Relaxed structures from a DFT study of Re at the Σ3 (112)[1-10] symmetric tilt grain boundary in bcc W

They can include metastable forms and reference structures, such as a clean host or a free molecule. Learned potentials proposed many of the starting structures, and made any amorphous part.

A periodic cell (1 Re and 127 W atoms), relaxed in r2SCAN:
128
Lattice="12.676 0 0 0 12.676 0 0 0 12.676" pbc="T T T"
Re 0 0 0
W 3.163 0.001 -0.001
W 6.338 0 0
W 9.513 0 0
W 0 3.164 0
W 3.167 3.167 0
W 6.338 3.169 0
W 9.509 3.167 0
W 0 6.338 0
W 3.168 6.338 0
W 6.338 6.338 0
W 9.507 6.339 0
W 0 9.513 0
W 3.166 9.51 0
W 6.338 9.508 0
W 9.509 9.51 -0.001
W 1.582 1.582 1.581
W 4.752 1.585 1.584
W 7.924 1.585 1.584
W 11.094 1.582 1.582
W 1.584 4.752 1.584
W 4.753 4.754 1.584
W 7.922 4.754 1.584
W 11.091 4.752 1.584
W 1.584 7.925 1.584
W 4.753 7.923 1.584
W 7.922 7.923 1.584
W 11.091 7.925 1.584
W 1.581 11.094 1.581
W 4.752 11.092 1.584
W 7.924 11.092 1.584
W 11.094 11.095 1.581
W 0 0 3.163
W 3.167 0 3.166
W 6.338 0 3.168
W 9.509 0 3.166
W 0 3.167 3.166
W 3.169 3.17 3.169
W 6.338 3.17 3.169
W 9.506 3.17 3.169
W 0 6.338 3.168
W 3.169 6.338 3.168
W 6.338 6.338 3.168
W 9.507 6.339 3.168
W 0 9.509 3.166
W 3.169 9.507 3.169
W 6.338 9.507 3.169
W 9.506 9.507 3.169
W 1.584 1.585 4.752
W 4.753 1.585 4.753
W 7.922 1.585 4.753
W 11.091 1.585 4.752
W 1.584 4.754 4.753
W 4.753 4.754 4.753
W 7.922 4.754 4.753
W 11.091 4.754 4.753
W 1.584 7.923 4.753
W 4.753 7.923 4.753
W 7.922 7.923 4.753
W 11.091 7.923 4.753
W 1.584 11.092 4.751
W 4.753 11.092 4.753
W 7.922 11.092 4.753
W 11.091 11.092 4.751
W 0 0 6.338
W 3.168 0 6.338
W 6.338 0 6.338
W 9.507 0 6.338
W 0 3.169 6.338
W 3.169 3.17 6.338
W 6.338 3.169 6.337
W 9.506 3.17 6.338
W 0 6.338 6.338
W 3.168 6.338 6.337
W 6.338 6.338 6.338
W 9.507 6.339 6.338
W 0 9.508 6.338
W 3.169 9.507 6.338
W 6.338 9.508 6.338
W 9.507 9.507 6.338
W 1.584 1.585 7.924
W 4.753 1.585 7.922
W 7.922 1.585 7.922
W 11.091 1.585 7.923
W 1.584 4.754 7.922
W 4.753 4.754 7.922
W 7.922 4.754 7.922
W 11.092 4.754 7.922
W 1.584 7.923 7.922
W 4.753 7.923 7.922
W 7.922 7.923 7.922
W 11.091 7.923 7.922
W 1.584 11.092 7.923
W 4.753 11.092 7.922
W 7.922 11.092 7.922
W 11.091 11.092 7.923
W 0 0.001 9.512
W 3.167 0 9.509
W 6.338 0.001 9.507
W 9.509 0 9.509
W 0 3.167 9.509
W 3.169 3.17 9.506
W 6.338 3.17 9.506
W 9.506 3.17 9.506
W 0 6.338 9.507
W 3.169 6.338 9.507
W 6.338 6.338 9.507
W 9.507 6.338 9.507
W 0 9.51 9.508
W 3.169 9.507 9.506
W 6.338 9.507 9.506
W 9.506 9.507 9.506
W 1.581 1.582 11.094
W 4.752 1.585 11.091
W 7.924 1.585 11.091
W 11.094 1.582 11.094
W 1.584 4.752 11.091
W 4.753 4.754 11.091
W 7.922 4.754 11.091
W 11.091 4.752 11.091
W 1.584 7.925 11.091
W 4.753 7.923 11.091
W 7.922 7.923 11.091
W 11.091 7.925 11.091
W 1.582 11.095 11.094
W 4.752 11.092 11.091
W 7.924 11.092 11.091
W 11.094 11.095 11.094

A periodic cell (1 Re and 128 W atoms), relaxed in r2SCAN:
129
Lattice="12.676 0 0 0 12.676 0 0 0 12.676" pbc="T T T"
W 6.341 3.072 0.004
W 9.597 6.324 0.001
W 3.152 9.516 0.002
W 5.597 7.068 0.285
W 1.585 1.583 1.579
W 4.749 1.573 1.587
W 7.935 1.556 1.592
W 11.097 1.571 1.576
W 1.573 4.74 1.589
W 11.111 4.732 1.592
W 4.758 4.751 1.584
W 1.543 7.933 1.605
W 7.917 7.909 1.584
W 11.092 7.917 1.588
W 1.558 11.108 1.575
W 4.734 11.121 1.603
W 7.926 11.093 1.588
W 11.084 11.081 1.579
W 8.03 4.636 1.806
W 4.488 8.175 1.977
W 3.153 0.018 3.176
W 6.336 0 3.173
W 12.668 -0.001 3.161
W 6.329 3.134 3.195
W 9.554 3.115 3.214
W 0.01 3.155 3.168
W 3.172 3.162 3.164
W 3.11 6.308 3.222
W 6.328 6.339 3.186
W 9.532 6.337 3.196
W 12.666 6.329 3.173
W 9.503 9.494 3.164
W 12.648 9.512 3.176
W 6.358 9.556 3.221
W 9.511 12.656 3.166
W 3.044 9.622 3.282
W 1.586 1.584 4.75
W 11.106 1.56 4.749
W 11.082 11.08 4.75
W 4.748 1.579 4.755
W 7.926 1.563 4.757
W 1.581 4.736 4.757
W 4.752 4.746 4.757
W 7.927 4.739 4.781
W 11.104 4.74 4.756
W 1.553 7.919 4.781
W 4.741 7.924 4.806
W 7.92 7.914 4.758
W 11.087 7.919 4.754
W 1.544 11.124 4.781
W 4.749 11.113 4.779
W 7.93 11.085 4.757
W 3.167 0.006 6.341
W 9.525 3.143 6.321
W 0.017 3.154 6.328
W 3.172 3.161 6.334
W 6.337 3.15 6.327
W 0.001 6.327 6.334
W 3.161 6.327 6.342
W 6.338 6.329 6.335
W 9.516 6.331 6.326
W 3.151 9.514 6.346
W 6.339 9.506 6.342
W 9.505 9.495 6.334
W 12.66 9.5 6.34
W 0.002 12.665 6.333
W 6.339 12.666 6.334
W 9.512 12.651 6.327
W 7.929 1.542 7.888
W 11.13 1.536 7.888
W 1.594 1.576 7.918
W 4.746 1.57 7.91
W 1.591 4.737 7.914
W 4.757 4.744 7.912
W 7.933 4.734 7.858
W 11.124 4.737 7.886
W 1.574 7.916 7.912
W 4.749 7.917 7.89
W 7.923 7.91 7.913
W 11.096 7.921 7.911
W 1.571 11.096 7.919
W 4.752 11.093 7.911
W 7.929 11.076 7.914
W 11.091 11.072 7.918
W 9.635 3.032 9.384
W 6.321 3.101 9.444
W 9.566 6.347 9.442
W 0.03 3.146 9.492
W 3.176 3.162 9.503
W 0.009 6.327 9.495
W 3.145 6.316 9.477
W 6.341 6.325 9.49
W 3.127 9.538 9.456
W 6.351 9.522 9.478
W 9.505 9.492 9.504
W 12.668 9.502 9.5
W 9.522 12.637 9.492
W 0.008 12.658 9.505
W 3.166 12.674 9.501
W 6.341 12.658 9.495
W 8.178 4.494 10.683
W 4.64 8.026 10.872
W 7.944 1.54 11.063
W 11.118 1.549 11.093
W 1.593 1.576 11.088
W 4.753 1.564 11.08
W 1.584 4.738 11.079
W 11.13 4.723 11.061
W 4.767 4.751 11.091
W 1.562 7.926 11.073
W 7.914 7.899 11.09
W 11.102 7.915 11.08
W 1.579 11.087 11.09
W 4.741 11.104 11.074
W 7.929 11.084 11.08
W 11.091 11.073 11.088
Re 7.114 5.553 12.406
W 3.167 0 12.673
W 9.523 3.143 12.663
W 0.009 3.158 12.67
W 3.178 3.17 12.671
W 0.001 6.328 12.672
W 3.08 6.334 12.665
W 9.498 9.488 12.671
W 12.666 9.499 12.673
W 6.333 9.584 12.664
W 0 12.666 12.671
W 6.339 12.666 12.672
W 9.509 12.658 12.67

A periodic cell (1 Re and 119 W atoms), relaxed in r2SCAN with the first 18 atoms held:
120
Lattice="8.9633 0 0 4.4816 8.2333 0 0 0 26.0521" pbc="T T T"
W 4.482 0.479 0
W 8.963 0.479 0
W 4.482 3.223 0
W 8.963 3.223 0
W 4.482 5.967 0
W 8.963 5.967 0
W 2.241 2.288 1.37
W 6.722 2.288 1.37
W 6.722 5.033 1.37
W 11.204 5.033 1.37
W 6.722 7.777 1.37
W 11.204 7.777 1.37
W 2.241 2.288 24.682
W 6.722 2.288 24.682
W 6.722 5.033 24.682
W 11.204 5.033 24.682
W 6.722 7.777 24.682
W 11.204 7.777 24.682
W 4.482 1.38 2.633
W 8.963 1.38 2.633
W 4.482 4.125 2.634
W 8.963 4.125 2.634
W 4.481 6.869 2.633
W 8.963 6.869 2.633
W 2.241 0.452 3.93
W 6.722 0.452 3.93
W 2.241 3.196 3.931
W 6.722 3.196 3.93
W 6.722 5.941 3.93
W 11.204 5.941 3.931
W 4.481 2.285 5.219
W 8.963 2.285 5.219
W 4.482 5.029 5.219
W 8.963 5.029 5.219
W 4.482 7.774 5.218
W 8.963 7.774 5.218
W 2.242 1.373 6.517
W 6.723 1.374 6.515
W 2.242 4.118 6.517
W 6.723 4.119 6.515
W 6.723 6.861 6.513
W 11.205 6.862 6.516
W 4.482 0.462 7.814
W 8.967 0.463 7.814
W 4.484 3.207 7.814
W 8.965 3.207 7.814
W 4.484 5.953 7.813
W 8.965 5.953 7.813
W 2.243 2.294 9.099
W 6.724 2.297 9.096
W 6.724 5.043 9.102
W 11.206 5.041 9.104
W 6.724 7.786 9.1
W 11.206 7.787 9.101
W 4.48 1.366 10.399
W 8.968 1.366 10.399
W 4.483 4.112 10.398
W 8.965 4.112 10.398
W 4.489 6.86 10.397
W 8.96 6.859 10.398
Re 2.242 0.464 11.634
W 6.724 0.454 11.655
W 2.243 3.19 11.662
W 6.724 3.198 11.66
W 11.206 5.948 11.663
W 6.724 5.955 11.662
W 4.474 2.262 13.018
W 8.973 2.262 13.019
W 4.485 5.008 13.025
W 8.963 5.008 13.025
W 4.493 7.75 13.023
W 8.954 7.75 13.023
W 2.242 0.449 14.357
W 6.723 0.454 14.388
W 2.242 3.205 14.396
W 6.724 3.192 14.393
W 6.723 5.935 14.399
W 11.205 5.942 14.394
W 4.478 1.361 15.651
W 8.969 1.36 15.651
W 4.483 4.105 15.656
W 8.965 4.105 15.656
W 4.485 6.853 15.65
W 8.963 6.853 15.65
W 2.242 2.286 16.948
W 6.724 2.289 16.952
W 6.724 5.034 16.953
W 11.206 5.037 16.952
W 6.724 7.779 16.951
W 11.206 7.781 16.95
W 4.483 0.457 18.238
W 8.965 0.457 18.238
W 4.483 3.202 18.239
W 8.965 3.202 18.239
W 4.482 5.946 18.24
W 8.966 5.946 18.24
W 2.241 1.37 19.536
W 6.723 1.37 19.536
W 2.241 4.113 19.536
W 6.723 4.114 19.536
W 6.723 6.859 19.534
W 11.204 6.859 19.536
W 4.481 2.282 20.833
W 8.962 2.282 20.833
W 4.481 5.027 20.832
W 8.962 5.027 20.833
W 4.481 7.772 20.832
W 8.962 7.772 20.832
W 2.24 0.45 22.12
W 6.722 0.45 22.121
W 2.24 3.195 22.121
W 6.722 3.194 22.121
W 6.722 5.939 22.121
W 11.203 5.939 22.121
W 4.481 1.379 23.419
W 8.963 1.379 23.419
W 4.481 4.124 23.419
W 8.963 4.124 23.419
W 4.481 6.868 23.419
W 8.963 6.868 23.419

A periodic cell (1 Re and 119 W atoms), relaxed in r2SCAN with the first 18 atoms held:
120
Lattice="8.9633 0 0 4.4816 8.2333 0 0 0 26.0521" pbc="T T T"
W 4.482 0.479 0
W 8.963 0.479 0
W 4.482 3.223 0
W 8.963 3.223 0
W 4.482 5.967 0
W 8.963 5.967 0
W 2.241 2.288 1.37
W 6.722 2.288 1.37
W 6.722 5.033 1.37
W 11.204 5.033 1.37
W 6.722 7.777 1.37
W 11.204 7.777 1.37
W 2.241 2.288 24.682
W 6.722 2.288 24.682
W 6.722 5.033 24.682
W 11.204 5.033 24.682
W 6.722 7.777 24.682
W 11.204 7.777 24.682
W 4.482 1.379 2.633
W 8.963 1.379 2.633
W 4.482 4.124 2.633
W 8.963 4.124 2.633
W 4.482 6.868 2.633
W 8.963 6.868 2.633
W 2.241 0.45 3.931
W 6.723 0.45 3.931
W 2.241 3.195 3.931
W 6.722 3.195 3.931
W 6.722 5.939 3.931
W 11.204 5.939 3.931
W 4.482 2.283 5.219
W 8.963 2.283 5.218
W 4.482 5.027 5.219
W 8.963 5.027 5.219
W 4.482 7.772 5.219
W 8.963 7.772 5.219
W 2.242 1.371 6.516
W 6.723 1.371 6.516
W 2.242 4.115 6.516
W 6.724 4.115 6.516
W 6.724 6.858 6.516
W 11.205 6.858 6.516
W 4.484 0.459 7.813
W 8.965 0.457 7.81
W 4.484 3.203 7.812
W 8.966 3.202 7.816
W 4.484 5.948 7.812
W 8.965 5.948 7.814
W 2.241 2.291 9.102
W 6.726 2.291 9.102
W 6.724 5.034 9.102
W 11.207 5.034 9.102
W 6.723 7.782 9.1
W 11.208 7.782 9.101
W 4.484 1.365 10.398
W 8.966 1.367 10.408
W 4.484 4.108 10.394
W 8.965 4.108 10.398
W 4.484 6.855 10.399
W 8.965 6.853 10.399
W 2.244 0.453 11.661
W 6.724 0.453 11.661
W 2.235 3.193 11.664
W 6.734 3.192 11.663
W 6.726 5.94 11.658
W 11.206 5.939 11.658
W 4.483 2.268 13.025
Re 8.965 2.262 13.025
W 4.483 5.011 13.025
W 8.965 5.001 13.025
W 4.483 7.762 13.025
W 8.965 7.751 13.025
W 2.243 0.459 14.39
W 6.723 0.459 14.39
W 2.234 3.198 14.388
W 6.733 3.198 14.388
W 6.725 5.945 14.393
W 11.205 5.945 14.393
W 8.966 1.37 15.643
W 4.483 1.369 15.654
W 4.483 4.111 15.657
W 8.965 4.111 15.654
W 4.484 6.859 15.652
W 8.965 6.856 15.653
W 2.241 2.295 16.949
W 6.726 2.295 16.949
W 6.724 5.037 16.95
W 11.207 5.037 16.95
W 6.723 7.785 16.951
W 11.208 7.785 16.951
W 4.484 0.461 18.239
W 8.965 0.46 18.241
W 4.484 3.206 18.239
W 8.965 3.204 18.236
W 4.484 5.95 18.24
W 8.965 5.95 18.238
W 2.241 1.373 19.536
W 6.723 1.373 19.536
W 2.242 4.117 19.536
W 6.723 4.117 19.536
W 6.723 6.861 19.536
W 11.204 6.861 19.535
W 4.481 2.285 20.833
W 8.963 2.285 20.833
W 4.481 5.029 20.833
W 8.963 5.029 20.832
W 4.481 7.775 20.832
W 8.963 7.774 20.833
W 2.24 0.451 22.121
W 6.722 0.451 22.121
W 2.24 3.196 22.121
W 6.722 3.196 22.121
W 6.722 5.941 22.12
W 11.204 5.941 22.121
W 4.481 1.38 23.419
W 8.963 1.381 23.419
W 4.481 4.125 23.419
W 8.963 4.125 23.419
W 4.481 6.869 23.419
W 8.963 6.869 23.418

A periodic cell (1 Re and 119 W atoms), relaxed in r2SCAN with the first 18 atoms held:
120
Lattice="8.9633 0 0 4.4816 8.2333 0 0 0 26.0521" pbc="T T T"
W 4.482 0.479 0
W 8.963 0.479 0
W 4.482 3.223 0
W 8.963 3.223 0
W 4.482 5.967 0
W 8.963 5.967 0
W 2.241 2.288 1.37
W 6.722 2.288 1.37
W 6.722 5.033 1.37
W 11.204 5.033 1.37
W 6.722 7.777 1.37
W 11.204 7.777 1.37
W 2.241 2.288 24.682
W 6.722 2.288 24.682
W 6.722 5.033 24.682
W 11.204 5.033 24.682
W 6.722 7.777 24.682
W 11.204 7.777 24.682
W 4.482 1.38 2.632
W 8.963 1.38 2.632
W 4.482 4.124 2.632
W 8.963 4.125 2.633
W 4.482 6.87 2.633
W 8.963 6.869 2.633
W 2.241 0.452 3.93
W 6.722 0.452 3.93
W 2.241 3.196 3.93
W 6.723 3.196 3.93
W 6.722 5.94 3.93
W 11.204 5.94 3.93
W 4.482 2.285 5.217
W 8.963 2.284 5.22
W 4.482 5.03 5.217
W 8.963 5.028 5.22
W 4.482 7.773 5.217
W 8.963 7.774 5.218
W 2.24 1.373 6.516
W 6.725 1.373 6.516
W 2.242 4.117 6.516
W 6.724 4.117 6.516
W 6.723 6.863 6.515
W 11.206 6.863 6.515
W 4.484 0.464 7.811
W 8.966 0.463 7.815
W 4.484 3.207 7.809
W 8.966 3.203 7.815
W 4.484 5.954 7.812
W 8.965 5.953 7.814
W 2.24 2.295 9.1
W 6.728 2.294 9.1
W 6.726 5.04 9.098
W 11.205 5.04 9.098
W 6.719 7.789 9.099
W 11.211 7.789 9.099
W 4.484 1.366 10.393
Re 8.965 1.371 10.396
W 4.483 4.107 10.393
W 8.965 4.107 10.394
W 4.484 6.86 10.394
W 8.965 6.861 10.397
W 2.235 0.46 11.652
W 6.732 0.46 11.653
W 2.238 3.196 11.652
W 6.729 3.195 11.651
W 6.723 5.946 11.654
W 11.207 5.947 11.654
W 4.483 2.261 13.02
W 8.964 2.264 13.02
W 4.483 5.006 13.019
W 8.964 5.006 13.022
W 4.483 7.753 13.018
W 8.964 7.751 13.027
W 6.722 0.45 14.387
W 2.243 0.45 14.387
W 2.239 3.196 14.387
W 6.727 3.196 14.387
W 6.723 5.941 14.391
W 11.205 5.941 14.391
W 8.965 1.361 15.649
W 4.483 1.362 15.654
W 4.483 4.106 15.653
W 8.964 4.106 15.655
W 4.483 6.85 15.654
W 8.964 6.849 15.656
W 2.242 2.289 16.951
W 6.724 2.289 16.951
W 6.724 5.034 16.951
W 11.206 5.034 16.951
W 6.724 7.779 16.951
W 11.206 7.779 16.951
W 4.483 0.458 18.239
W 8.965 0.457 18.239
W 4.483 3.202 18.239
W 8.965 3.201 18.239
W 4.483 5.946 18.239
W 8.965 5.947 18.24
W 2.241 1.37 19.536
W 6.723 1.37 19.536
W 2.241 4.114 19.536
W 6.723 4.114 19.536
W 6.723 6.859 19.536
W 11.204 6.859 19.535
W 4.481 2.283 20.833
W 8.963 2.283 20.833
W 4.481 5.027 20.833
W 8.963 5.027 20.833
W 4.481 7.772 20.833
W 8.963 7.772 20.833
W 2.24 0.45 22.121
W 6.722 0.45 22.121
W 2.24 3.194 22.121
W 6.722 3.194 22.121
W 6.722 5.939 22.121
W 11.203 5.939 22.121
W 4.481 1.379 23.419
W 8.963 1.379 23.419
W 4.481 4.124 23.419
W 8.963 4.124 23.419
W 4.481 6.869 23.419
W 8.963 6.868 23.419

A slab (1 Re and 119 W atoms), relaxed in r2SCAN with the first 18 atoms held:
120
Lattice="8.9633 0 0 4.4816 8.2333 0 0 0 37.33" pbc="T T F"
W 2.239 2.252 17.942
W 6.721 2.252 17.942
W 6.721 4.997 17.942
W 11.203 4.997 17.942
W 6.721 7.741 17.942
W 11.203 7.741 17.942
W 4.48 0.487 19.323
W 8.961 0.487 19.323
W 4.48 3.231 19.323
W 8.962 3.231 19.323
W 4.48 5.976 19.323
W 8.962 5.976 19.323
W 2.239 2.33 20.679
W 6.721 2.33 20.679
W 6.721 5.074 20.679
W 11.203 5.074 20.679
W 6.721 7.819 20.679
W 11.203 7.819 20.679
W 4.489 2.187 6.503
W 8.971 2.187 6.503
W 4.489 4.932 6.503
W 8.971 4.932 6.503
W 4.489 7.676 6.503
W 8.971 7.676 6.503
W 2.247 0.42 7.601
W 6.729 0.42 7.601
W 2.247 3.164 7.601
W 6.729 3.164 7.601
W 6.729 5.909 7.601
W 11.21 5.909 7.601
W 4.487 1.376 8.912
W 8.968 1.376 8.912
W 4.487 4.121 8.912
W 8.968 4.121 8.912
W 4.487 6.865 8.912
W 8.968 6.865 8.912
W 2.244 2.276 10.196
W 6.726 2.276 10.196
W 6.726 5.02 10.196
W 11.208 5.02 10.196
W 6.726 7.764 10.196
W 11.208 7.764 10.196
W 4.485 0.435 11.521
W 8.966 0.435 11.521
W 4.485 3.179 11.521
W 8.966 3.179 11.521
W 4.485 5.924 11.521
W 8.966 5.924 11.521
W 2.243 1.34 12.796
W 6.724 1.341 12.796
W 2.243 4.085 12.796
W 6.724 4.085 12.796
W 6.724 6.829 12.796
W 11.206 6.829 12.796
W 4.482 2.265 14.095
W 8.964 2.265 14.095
W 4.482 5.009 14.095
W 8.964 5.009 14.095
W 4.482 7.753 14.095
W 8.964 7.753 14.095
W 2.241 0.426 15.376
W 6.723 0.426 15.376
W 2.241 3.17 15.376
W 6.722 3.17 15.376
W 6.722 5.914 15.376
W 11.204 5.915 15.376
W 4.481 1.354 16.684
W 8.963 1.354 16.684
W 4.481 4.098 16.684
W 8.963 4.098 16.684
W 4.481 6.843 16.684
W 8.963 6.843 16.684
W 4.481 1.415 21.954
W 8.962 1.416 21.955
W 4.481 4.16 21.955
W 8.963 4.16 21.956
W 4.481 6.904 21.955
W 8.963 6.904 21.955
W 2.24 0.495 23.248
W 6.721 0.495 23.25
W 2.24 3.239 23.248
W 6.721 3.238 23.248
W 6.721 5.983 23.248
W 11.203 5.984 23.249
W 4.48 2.316 24.536
W 8.962 2.316 24.536
W 4.48 5.059 24.536
W 8.962 5.059 24.536
W 4.48 7.804 24.534
W 8.963 7.804 24.534
W 2.24 1.411 25.814
W 6.722 1.411 25.814
W 6.722 4.155 25.816
W 11.203 4.155 25.815
W 6.722 6.897 25.808
W 11.203 6.899 25.816
W 4.48 0.507 27.14
W 8.964 0.507 27.14
W 4.481 3.251 27.141
W 8.963 3.251 27.141
W 4.481 5.995 27.137
W 8.963 5.995 27.138
W 2.241 2.357 28.415
W 6.722 2.35 28.422
W 6.722 5.099 28.427
W 11.204 5.096 28.426
W 6.723 7.835 28.411
W 11.204 7.843 28.425
W 4.483 4.14 29.737
W 8.962 4.14 29.738
W 4.481 6.883 29.735
W 8.964 6.882 29.735
W 4.475 1.393 29.75
W 8.97 1.393 29.751
Re 2.241 0.422 30.757
W 6.723 0.424 30.831
W 2.242 3.148 30.829
W 6.723 3.162 30.826
W 6.723 5.932 30.837
W 11.205 5.902 30.828

A slab (1 Re and 119 W atoms), relaxed in r2SCAN with the first 18 atoms held:
120
Lattice="8.9633 0 0 4.4816 8.2333 0 0 0 37.33" pbc="T T F"
W 2.239 2.252 17.942
W 6.721 2.252 17.942
W 6.721 4.997 17.942
W 11.203 4.997 17.942
W 6.721 7.741 17.942
W 11.203 7.741 17.942
W 4.48 0.487 19.323
W 8.961 0.487 19.323
W 4.48 3.231 19.323
W 8.962 3.231 19.323
W 4.48 5.976 19.323
W 8.962 5.976 19.323
W 2.239 2.33 20.679
W 6.721 2.33 20.679
W 6.721 5.074 20.679
W 11.203 5.074 20.679
W 6.721 7.819 20.679
W 11.203 7.819 20.679
W 4.494 2.187 6.506
W 8.962 2.187 6.506
W 4.488 4.928 6.506
W 8.969 4.928 6.506
W 4.442 7.691 6.521
W 9.016 7.691 6.521
W 2.246 0.418 7.588
Re 6.728 0.404 7.621
W 2.246 3.162 7.592
W 6.727 3.15 7.605
W 6.727 5.921 7.597
W 11.209 5.9 7.597
W 4.479 1.381 8.913
W 8.974 1.381 8.914
W 4.487 4.122 8.912
W 8.966 4.122 8.912
W 4.485 6.867 8.916
W 8.968 6.867 8.916
W 2.244 2.278 10.196
W 6.725 2.276 10.193
W 6.725 5.023 10.193
W 11.206 5.024 10.193
W 6.725 7.767 10.192
W 11.207 7.771 10.191
W 4.486 0.435 11.52
W 8.964 0.435 11.52
W 4.484 3.18 11.52
W 8.966 3.18 11.519
W 4.483 5.926 11.521
W 8.967 5.926 11.521
W 2.242 1.341 12.795
W 6.723 1.339 12.794
W 2.242 4.085 12.796
W 6.724 4.085 12.793
W 6.723 6.83 12.795
W 11.205 6.828 12.8
W 4.482 2.265 14.095
W 8.963 2.265 14.095
W 4.482 5.009 14.095
W 8.963 5.009 14.095
W 4.482 7.754 14.095
W 8.963 7.754 14.095
W 2.241 0.426 15.375
W 6.722 0.426 15.376
W 2.241 3.17 15.375
W 6.723 3.17 15.375
W 6.722 5.915 15.375
W 11.204 5.915 15.375
W 4.481 1.354 16.684
W 8.963 1.354 16.684
W 4.481 4.099 16.684
W 8.963 4.099 16.684
W 4.481 6.843 16.684
W 8.963 6.843 16.684
W 4.481 1.416 21.955
W 8.962 1.416 21.955
W 4.481 4.16 21.955
W 8.963 4.16 21.955
W 4.481 6.905 21.955
W 8.963 6.905 21.954
W 2.24 0.495 23.249
W 6.721 0.495 23.249
W 2.24 3.239 23.249
W 6.721 3.239 23.249
W 6.721 5.984 23.249
W 11.203 5.984 23.249
W 4.481 2.317 24.536
W 8.962 2.317 24.536
W 4.481 5.061 24.536
W 8.962 5.061 24.535
W 4.481 7.805 24.536
W 8.962 7.805 24.536
W 2.24 1.411 25.815
W 6.722 1.411 25.815
W 6.722 4.155 25.815
W 11.204 4.155 25.815
W 6.722 6.9 25.815
W 11.204 6.9 25.815
W 4.482 0.507 27.138
W 8.963 0.507 27.138
W 4.481 3.251 27.138
W 8.963 3.251 27.138
W 4.481 5.996 27.138
W 8.963 5.996 27.138
W 2.241 2.351 28.423
W 6.723 2.351 28.423
W 6.723 5.096 28.423
W 11.205 5.096 28.423
W 6.723 7.84 28.423
W 11.205 7.84 28.423
W 4.483 1.395 29.735
W 8.964 1.395 29.735
W 4.483 4.14 29.735
W 8.964 4.14 29.735
W 4.483 6.884 29.735
W 8.964 6.884 29.735
W 2.242 0.417 30.831
W 6.724 0.417 30.831
W 2.242 3.161 30.831
W 6.724 3.161 30.831
W 6.724 5.906 30.831
W 11.206 5.906 30.831

A slab (1 Re and 119 W atoms), relaxed in r2SCAN with the first 18 atoms held:
120
Lattice="8.9633 0 0 4.4816 8.2333 0 0 0 37.33" pbc="T T F"
W 2.239 2.252 17.942
W 6.721 2.252 17.942
W 6.721 4.997 17.942
W 11.203 4.997 17.942
W 6.721 7.741 17.942
W 11.203 7.741 17.942
W 4.48 0.487 19.323
W 8.961 0.487 19.323
W 4.48 3.231 19.323
W 8.962 3.231 19.323
W 4.48 5.976 19.323
W 8.962 5.976 19.323
W 2.239 2.33 20.679
W 6.721 2.33 20.679
W 6.721 5.074 20.679
W 11.203 5.074 20.679
W 6.721 7.819 20.679
W 11.203 7.819 20.679
W 4.489 2.189 6.503
W 8.971 2.189 6.503
W 4.489 4.933 6.503
W 8.971 4.933 6.503
W 4.489 7.678 6.503
W 8.971 7.678 6.503
W 2.247 0.421 7.601
W 6.729 0.421 7.601
W 2.247 3.165 7.601
W 6.729 3.165 7.601
W 6.729 5.91 7.601
W 11.21 5.91 7.601
W 4.487 1.377 8.912
W 8.968 1.377 8.912
W 4.487 4.122 8.912
W 8.968 4.122 8.912
W 4.487 6.866 8.912
W 8.968 6.866 8.912
W 2.244 2.277 10.196
W 6.726 2.277 10.196
W 6.726 5.021 10.196
W 11.207 5.021 10.196
W 6.726 7.766 10.196
W 11.207 7.766 10.196
W 4.485 0.436 11.52
W 8.966 0.436 11.52
W 4.484 3.18 11.52
W 8.966 3.18 11.52
W 4.484 5.925 11.52
W 8.966 5.925 11.52
W 2.242 1.341 12.796
W 6.724 1.341 12.796
W 2.243 4.086 12.796
W 6.724 4.086 12.796
W 6.724 6.83 12.796
W 11.206 6.83 12.796
W 4.482 2.265 14.095
W 8.964 2.265 14.095
W 4.482 5.01 14.095
W 8.964 5.01 14.095
W 4.482 7.754 14.095
W 8.964 7.754 14.095
W 2.241 0.426 15.376
W 6.722 0.426 15.376
W 2.241 3.171 15.376
W 6.722 3.171 15.376
W 6.722 5.915 15.376
W 11.204 5.915 15.376
W 4.481 1.354 16.684
W 8.962 1.354 16.684
W 4.481 4.098 16.684
W 8.963 4.099 16.684
W 4.481 6.843 16.684
W 8.963 6.843 16.684
W 4.481 1.416 21.954
W 8.962 1.416 21.954
W 4.481 4.16 21.955
W 8.962 4.16 21.955
W 4.481 6.904 21.955
W 8.963 6.904 21.955
W 2.24 0.494 23.247
W 6.721 0.494 23.249
W 2.239 3.239 23.25
W 6.721 3.239 23.248
W 6.721 5.984 23.248
W 11.203 5.982 23.25
W 4.479 2.315 24.536
W 8.964 2.315 24.536
W 4.48 5.059 24.537
W 8.962 5.059 24.537
W 4.481 7.805 24.535
W 8.962 7.805 24.535
W 2.24 1.409 25.811
W 6.722 1.413 25.814
W 6.722 4.155 25.811
W 11.204 4.152 25.816
W 6.722 6.902 25.813
W 11.204 6.901 25.816
W 4.476 0.512 27.139
W 8.968 0.512 27.139
W 4.473 3.249 27.14
W 8.972 3.249 27.14
W 4.481 5.995 27.135
W 8.963 5.995 27.135
W 6.723 2.35 28.417
Re 2.241 2.359 28.421
W 6.722 5.09 28.415
W 11.204 5.094 28.42
W 6.722 7.849 28.421
W 11.204 7.843 28.419
W 4.485 1.393 29.731
W 8.96 1.393 29.732
W 4.485 4.135 29.727
W 8.96 4.135 29.727
W 4.483 6.884 29.729
W 8.962 6.884 29.729
W 2.241 0.415 30.826
W 6.723 0.417 30.826
W 2.241 3.139 30.8
W 6.723 3.156 30.823
W 6.723 5.91 30.818
W 11.205 5.904 30.818
